Relaxed point defects in Ca3Pd2Zn2P4 (P-3m1)

Each is one defect in a periodic cell, named by the atoms that it adds and removes. Nearby atoms may have rearranged, and its site needn't be the most stable one. Unless it was free, the lattice is the bulk crystal's, which may come from another functional.

One Zn vacancy (Ca21P28Pd14Zn13), relaxed in r2SCAN:
76
Lattice="0 0 -15.1579 8.0914 7.0073 -15.1579 10.1142 -3.5037 15.1579" pbc="T T T"
P 10.11 5.852 -24.319
Zn 8.086 4.672 -23.639
Zn 10.131 5.863 -21.812
P 8.068 4.707 -21.149
P 12.137 4.672 -21.145
Ca 6.069 3.504 -19.383
Ca 10.104 3.527 -19.39
Pd 2.034 1.171 -17.252
P 4.066 2.32 -17.279
P 8.095 2.362 -17.279
Pd 8.085 4.701 -17.262
P 10.12 5.844 -17.277
Pd 12.137 4.672 -17.248
Ca 6.069 3.504 -15.162
Ca 10.111 3.511 -15.16
Ca 14.155 3.497 -15.16
P 2.028 1.166 -13.058
Pd 4.049 2.337 -13.069
Pd 8.089 2.338 -13.069
Pd 12.138 2.338 -13.064
Pd 10.116 5.837 -13.064
P 6.069 1.167 -13.031
P 8.092 4.672 -13.031
P 12.137 4.672 -13.028
Ca 4.034 0.007 -10.917
Ca 6.069 3.504 -10.917
Ca 10.114 3.49 -10.917
Ca 14.172 3.51 -10.917
P 4.03 2.329 -9.162
P 8.105 2.325 -9.162
P 12.129 2.326 -9.161
P 16.185 2.353 -9.162
Zn 6.072 1.172 -8.481
Zn 14.162 1.163 -8.481
Zn 12.137 4.672 -8.479
Zn 10.113 1.033 -8.361
Zn 1.906 1.236 -8.361
Zn 6.081 -1.195 -6.654
Zn 4.046 2.277 -6.653
Zn 12.108 2.339 -6.654
Zn 8.142 2.366 -6.653
Zn 16.132 2.364 -6.653
P 2.066 1.139 -5.963
P 14.14 1.13 -5.991
P 6.111 1.17 -5.991
P 10.117 1.22 -5.963
Ca 8.155 -0.034 -4.28
Ca 12.076 -0.038 -4.28
Ca 4.071 -0.003 -4.232
Ca 14.144 3.483 -4.232
Pd 8.089 -2.347 -2.094
P 6.07 -1.175 -2.119
P 10.114 -1.168 -2.114
Pd 14.138 1.148 -2.104
Pd 6.097 1.159 -2.104
Pd 10.106 1.176 -2.094
P 12.13 2.338 -2.119
P 16.159 2.326 -2.121
Ca 10.114 -3.498 -0.004
Ca 4.054 -0.001 -0.002
Ca 8.096 -0.003 -0.004
Ca 12.132 -0.003 -0.004
P 8.087 -2.339 2.1
Pd 6.066 -1.168 2.094
Pd 10.114 -1.168 2.072
P 10.114 1.173 2.1
P 14.159 1.168 2.127
Pd 16.182 2.333 2.089
Ca 10.115 -3.489 4.221
Ca 8.104 -0.007 4.221
Ca 12.125 -0.007 4.221
P 10.114 -1.168 5.9
P 6.081 -1.17 5.997
Zn 8.209 -2.269 6.797
P 8.045 -2.359 9.195
Ca 10.112 -3.432 10.878
